Monoclinic Cs2AuCuSe2 from first principles

The starting structure is a guess, made by putting other elements into another crystal's structure, and relaxing or resizing it with learned potentials.

Method
r2SCAN: meta-GGA DFT (our DFT code), gave the structure
HSE06: hybrid DFT (VASP), at the r2SCAN geometry
PBEsol: plane-wave DFT (our DFT code), relaxed for itself

Computing times, on virtual CPUs of a shared AMD EPYC server
Method | k-points | One run
r2SCAN (our DFT code) | 5×5×5 | 58 s on 1 CPU
PBEsol (our DFT code) | 5×5×5 | 42 s on 1 CPU
r2SCAN+D3(BJ)-ATM (our DFT code) | 5×5×5 | 41 s on 1 CPU
TASK (GPAW) | 5×5×5 | not given
HSE06 (VASP) | 3×3×3 | not given
DD-r2SCANH (VASP) | 3×3×3 | not given
One run is the wall time to compute the 6-atom cell from scratch, at fixed geometry with those k-points, plus any analysis of its bands, orbitals and charges, which differs between methods. One run of DD-r2SCANH (VASP) leaves out the run for its permittivity.

Structure
data_Cs2AuCuSe2
_symmetry_space_group_name_H-M 'C2/m'
_symmetry_Int_Tables_number 12
_cell_length_a 15.686
_cell_length_b 5.474
_cell_length_c 5.361
_cell_angle_alpha 90
_cell_angle_beta 91.07
_cell_angle_gamma 90
loop_
_atom_site_label
_atom_site_fract_x
_atom_site_fract_y
_atom_site_fract_z
Cu1 0 0 0
Se1 0.1243 0 0.226
Cs1 0.3571 0 0.266
Au1 0 0 0.5

Stability
At 0 K, r2SCAN finds no imaginary vibration at the zone centre.

Properties
Property | r2SCAN | HSE06 | PBEsol
Band gap (eV) | 1.74 | 2.45 | 1.36
Formation energy (eV/atom) | −0.888 | n/a | −0.721
Volume per atom (Å³) | 38.35 | n/a | 36.84
Mean static permittivity | 7.2 | n/a | 8.3
Bulk modulus (GPa) | n/a | n/a | 16
Harmonic-mean electron mass (m_e) | 0.401 | n/a | 0.335

In r2SCAN the gap is direct; the valence edge is mainly Se p and Cu d. The hybrid DD-r2SCANH in the program VASP disagrees on the band gap, giving 3.25 eV. Local-orbital LDA in the program SIESTA disagrees on the volume per atom, giving 33.59 Å³.